Relaxed surfaces of HgCd2Se2S (Cmc21)

Miller indices refer to the conventional cell with roughly a = 13.0 Å, b = 7.5 Å, c = 7.1 Å. A slab's termination, or an adsorbate's site, needn't be the most stable one. Unless it was free, the lattice is the bulk crystal's, which may come from another functional.

A (110) slab (8 Cd, 4 Hg, 4 S and 8 Se atoms), relaxed in r2SCAN+rVV10:
24
Lattice="6.9712 0 0 0 7.3845 0 0 0 25.1349" pbc="T T F"
Se 4.483 7.014 7.035
S 0.903 4.143 7.153
Hg 3.152 4.935 7.586
Cd 6.804 6.26 7.814
Cd 3.706 0.686 9.334
Cd 0.16 3.041 9.303
Se 4.478 3.206 9.279
Se 1.033 0.551 9.434
S 4.488 6.815 11.427
Se 1.031 4.275 11.495
Cd 3.69 4.391 11.496
Hg 0.075 6.762 11.67
Hg 3.561 0.623 13.465
Cd 0.204 2.993 13.639
Se 4.517 3.109 13.64
S 1.002 0.57 13.708
Se 4.518 6.834 15.701
Cd 3.645 4.344 15.832
Cd 0.221 6.699 15.801
Se 0.992 4.178 15.856
Cd 3.318 1.125 17.321
Hg 6.637 2.45 17.549
S 4.388 3.241 17.982
Se 0.997 0.37 18.1

A (100) slab (8 Cd, 4 Hg, 4 S and 8 Se atoms), relaxed in r2SCAN+rVV10 with the first 8 atoms held:
24
Lattice="6.9712 0 0 0 7.3812 0 0 0 25.1" pbc="T T F"
Se 0.954 1.232 11.463
Cd 3.598 1.27 11.514
Cd 0.113 6.112 11.514
Se 4.44 6.149 11.463
S 4.406 2.477 13.586
Hg 6.961 2.518 13.586
S 0.921 4.904 13.586
Hg 3.475 4.863 13.586
S 0.822 1.543 7.219
S 4.307 5.838 7.219
Hg 2.776 0.247 7.508
Hg 6.262 7.134 7.508
Se 4.359 2.266 9.193
Se 0.873 5.116 9.193
Cd 6.97 2.669 9.465
Cd 3.484 4.712 9.465
Se 0.975 1.249 15.707
Cd 3.65 1.283 15.718
Cd 0.164 6.098 15.718
Se 4.461 6.132 15.707
Cd 6.763 2.876 17.382
Cd 3.278 4.505 17.382
Se 4.362 2.277 18.039
Se 0.876 5.104 18.039

A (010) slab (12 Cd, 6 Hg, 6 S and 12 Se atoms), relaxed in r2SCAN+rVV10:
36
Lattice="6.9712 0 0 0 12.7921 0 0 0 23.1063" pbc="T T F"
S 0.854 0 7.043
Se 0.912 4.236 6.951
Se 0.912 8.556 6.951
Hg 3.115 0 7.874
Cd 3.248 4.335 7.941
Cd 3.248 8.458 7.941
Hg 0.199 6.396 8.248
Cd 0.224 2.093 8.292
Cd 0.224 10.699 8.292
Se 4.515 2.123 8.557
S 4.504 6.396 8.571
Se 4.515 10.669 8.557
Se 1.048 2.131 10.843
S 1.005 6.396 10.781
Se 1.048 10.661 10.843
Hg 3.562 6.396 11.023
Cd 3.697 2.052 11.099
Cd 3.697 10.74 11.099
Cd 0.211 4.344 12.007
Cd 0.211 8.448 12.007
Hg 0.076 0 12.083
S 4.49 0 12.325
Se 4.533 4.265 12.263
Se 4.533 8.527 12.263
S 1.018 0 14.536
Se 1.03 4.273 14.549
Se 1.03 8.519 14.549
Cd 3.709 4.303 14.814
Cd 3.709 8.489 14.814
Hg 3.685 0 14.858
Cd 6.734 2.062 15.165
Hg 6.6 6.396 15.232
Cd 6.734 10.731 15.165
S 4.34 6.396 16.063
Se 4.397 2.16 16.155
Se 4.397 10.633 16.155

A (310) slab (12 Cd, 6 Hg, 6 S and 12 Se atoms), relaxed in r2SCAN+rVV10:
36
Lattice="6.9712 0 0 0 12.7865 0 0 0 23.1384" pbc="T T F"
Se 4.363 1.052 6.978
Se 4.4 9.64 6.968
S 4.364 5.268 7.058
Cd 6.724 1.119 7.886
Hg 6.59 5.528 7.931
Cd 6.735 9.522 7.969
Hg 3.655 7.436 8.113
Cd 3.689 3.184 8.332
Cd 3.734 11.743 8.422
Se 1.013 3.293 8.547
S 1.027 7.457 8.607
Se 1.035 11.729 8.562
Se 4.534 7.47 10.764
Se 4.543 3.183 10.867
S 4.503 11.719 10.874
Cd 0.234 3.183 11.088
Cd 0.205 7.428 11.063
Hg 0.1 11.787 11.103
Hg 3.585 1.007 12.036
Cd 3.691 5.366 12.076
Cd 3.72 9.611 12.05
S 1.017 1.075 12.264
Se 1.058 9.611 12.271
Se 1.048 5.324 12.375
S 4.513 5.337 14.532
Se 4.521 1.065 14.577
Se 4.499 9.501 14.592
Cd 0.248 1.051 14.717
Cd 0.203 9.61 14.807
Hg 0.169 5.358 15.025
Cd 3.249 3.272 15.169
Hg 3.104 7.266 15.207
Cd 3.239 11.675 15.252
S 0.878 7.526 16.08
Se 0.915 3.154 16.17
Se 0.878 11.742 16.161
